Relaxed structures: R-3m CuInO2(01-12) on R-3m CuRhO2(10-14)

2 cells of CuInO2(01-12) on 2 of CuRhO2(10-14), with [01-1-1] along [1-210]; the film is strained by +1.6% and +0.9% in the plane and −1.3% along its normal. The learned potential PET-MAD placed the film on the substrate, for up to three pairs of terminations. DFT then relaxed up to 6 Å on each side of the interface, with the rest of the substrate held and the rest of the film rigid, and the same atoms of each slab alone.

The interface (38 Cu, 18 In, 76 O and 20 Rh atoms), relaxed in r2SCAN+rVV10:
152
Lattice="6.1438 0 0 0 6.7063 0 0 0 60.48" pbc="T T F"
O 3.069 3.309 7.264
O 6.141 3.309 7.264
Rh 1.532 3.411 8.356
Rh 4.604 3.411 8.356
Cu 1.534 1.103 8.95
Cu 4.606 1.103 8.95
O 1.535 6.052 9.383
O 4.607 6.052 9.383
O 3.069 3.777 9.693
O 6.141 3.777 9.693
Rh 3.071 5.554 10.563
Rh 6.143 5.554 10.563
Cu 3.068 2.244 10.699
Cu 6.14 2.244 10.699
O -0.001 0.627 11.589
O 3.071 0.627 11.589
O 1.536 5.114 11.885
O 4.607 5.114 11.885
Rh 1.536 0.21 12.849
Rh 4.608 0.21 12.849
Cu 1.536 3.563 12.849
Cu 4.608 3.563 12.849
O 1.536 2.011 13.816
O 4.608 2.011 13.816
O 0 6.521 14.14
O 3.072 6.521 14.14
Rh 0 1.617 15.107
Rh 3.072 1.617 15.107
Cu 0 4.97 15.107
Cu 3.072 4.97 15.107
O 0 3.418 16.074
O 3.072 3.418 16.074
O 1.536 1.222 16.398
O 4.608 1.222 16.398
Rh 1.536 3.024 17.365
Rh 4.608 3.024 17.365
Cu 1.536 6.377 17.365
Cu 4.608 6.377 17.365
O 1.536 4.825 18.332
O 4.608 4.825 18.332
O 0 2.629 18.656
O 3.072 2.629 18.656
Cu 0 1.078 19.623
Cu 3.072 1.078 19.623
Rh 0 4.431 19.623
Rh 3.072 4.431 19.623
O 0 6.233 20.59
O 3.072 6.233 20.59
O 1.536 4.036 20.913
O 4.608 4.036 20.913
Cu 1.536 2.485 21.88
Cu 4.608 2.485 21.88
Rh 1.536 5.838 21.88
Rh 4.608 5.838 21.88
O 1.536 0.933 22.847
O 4.608 0.933 22.847
O 0 5.444 23.171
O 3.072 5.444 23.171
Rh 0.001 0.54 24.134
Rh 3.071 0.548 24.131
Cu 0.023 3.897 24.159
Cu 3.051 3.907 24.167
O 0.012 2.333 25.113
O 3.056 2.347 25.117
O 1.54 0.104 25.394
O 4.6 0.123 25.39
Cu 1.505 5.155 26.189
Cu 4.557 5.18 26.199
Rh 1.53 1.873 26.436
Rh 4.596 1.914 26.415
O 1.479 3.651 27.263
O 4.558 3.683 27.279
O 6.129 1.277 27.516
O 3.093 1.461 27.649
Rh 6.097 4.475 28.276
Rh 2.998 4.358 28.367
Cu 3.767 0.036 28.5
Cu 0.039 0.892 29.247
O 1.455 5.109 29.334
O 4.534 5.288 29.347
Cu 1.964 4.067 30.773
O 0.095 0.443 31.025
Cu 1.886 0.431 31.342
O 0.158 3.755 31.365
In 4.987 5.394 31.447
In 4.991 2.148 31.507
O 3.631 0.43 31.822
O 3.499 3.717 31.842
O 5.016 5.445 33.615
O 5.024 2.081 33.657
In 3.705 0.408 34.029
In 3.685 3.762 34.023
Cu 0.611 2.071 34.22
Cu 0.608 5.45 34.178
O 2.394 2.081 34.581
O 2.389 5.442 34.572
O 4.091 0.406 36.167
O 4.091 3.759 36.167
Cu 5.848 0.416 36.715
In 2.777 2.088 36.715
Cu 5.848 3.77 36.715
In 2.777 5.441 36.715
O 1.46 0.417 37.264
O 1.46 3.77 37.264
O 3.19 2.082 38.846
O 3.19 5.436 38.846
In 1.876 0.411 39.394
Cu 4.947 2.093 39.395
In 1.876 3.764 39.394
Cu 4.947 5.446 39.395
O 0.559 2.094 39.944
O 0.559 5.447 39.944
O 2.289 0.406 41.526
O 2.289 3.759 41.526
Cu 4.045 0.416 42.074
In 0.975 2.088 42.074
Cu 4.045 3.77 42.074
In 0.975 5.441 42.074
O 5.802 0.417 42.623
O 5.802 3.77 42.623
O 1.388 2.082 44.205
O 1.388 5.436 44.205
In 0.074 0.411 44.753
Cu 3.144 2.093 44.754
In 0.074 3.764 44.753
Cu 3.144 5.446 44.754
O 4.901 2.094 45.303
O 4.901 5.447 45.303
O 0.487 0.406 46.885
O 0.487 3.759 46.885
Cu 2.243 0.416 47.433
In 5.316 2.088 47.433
Cu 2.243 3.77 47.433
In 5.316 5.441 47.433
O 3.999 0.417 47.982
O 3.999 3.77 47.982
O 5.713 2.09 49.558
O 5.713 5.443 49.558
Cu 1.336 2.09 50.016
Cu 1.336 5.444 50.016
In 4.42 0.414 50.12
In 4.42 3.767 50.12
O 3.085 2.09 50.549
O 3.085 5.443 50.549
O 4.676 0.411 52.303
O 4.676 3.764 52.303
Cu 0.341 0.413 52.692
In 3.222 2.092 52.692
Cu 0.341 3.766 52.692
In 3.222 5.445 52.692
O 2.086 0.415 53.243
O 2.086 3.768 53.243

The strained slab of R-3m CuInO2(01-12) alone (18 Cu, 18 In and 36 O atoms), relaxed in r2SCAN+rVV10:
72
Lattice="6.1438 0 0 0 6.7063 0 0 0 35.84" pbc="T T F"
O 6.032 0.407 6.753
O 6.032 3.76 6.753
Cu 1.638 0.407 7.288
In 4.899 2.084 7.309
Cu 1.638 3.76 7.288
In 4.899 5.437 7.309
O 3.442 0.407 7.68
O 3.442 3.76 7.68
O 5.016 2.083 9.444
O 5.016 5.436 9.444
In 3.684 0.407 9.873
In 3.684 3.76 9.873
Cu 0.621 2.083 9.98
Cu 0.621 5.436 9.98
O 2.392 2.084 10.425
O 2.392 5.437 10.425
O 4.099 0.404 12.01
O 4.099 3.757 12.01
Cu 5.855 0.415 12.558
In 2.784 2.086 12.558
Cu 5.855 3.768 12.558
In 2.784 5.439 12.558
O 1.468 0.415 13.107
O 1.468 3.768 13.107
O 3.198 2.08 14.69
O 3.198 5.434 14.69
In 1.883 0.409 15.238
Cu 4.954 2.091 15.238
In 1.883 3.762 15.238
Cu 4.954 5.444 15.238
O 0.567 2.092 15.787
O 0.567 5.445 15.787
O 2.297 0.404 17.369
O 2.297 3.757 17.369
Cu 4.053 0.415 17.917
In 0.982 2.086 17.917
Cu 4.053 3.768 17.917
In 0.982 5.439 17.917
O 5.809 0.415 18.466
O 5.809 3.768 18.466
O 1.395 2.08 20.049
O 1.395 5.434 20.049
In 0.081 0.409 20.597
Cu 3.152 2.091 20.597
In 0.081 3.762 20.597
Cu 3.152 5.444 20.597
O 4.908 2.092 21.146
O 4.908 5.445 21.146
O 0.494 0.404 22.728
O 0.494 3.757 22.728
Cu 2.25 0.415 23.276
In 5.324 2.086 23.276
Cu 2.25 3.768 23.276
In 5.324 5.439 23.276
O 4.007 0.415 23.826
O 4.007 3.768 23.826
O 5.72 2.088 25.401
O 5.72 5.441 25.401
Cu 1.343 2.088 25.859
Cu 1.343 5.442 25.859
In 4.428 0.412 25.963
In 4.428 3.765 25.963
O 3.093 2.088 26.392
O 3.093 5.441 26.392
O 4.683 0.409 28.146
O 4.683 3.763 28.146
Cu 0.348 0.411 28.536
In 3.229 2.09 28.536
Cu 0.348 3.764 28.536
In 3.229 5.443 28.536
O 2.094 0.413 29.086
O 2.094 3.766 29.086
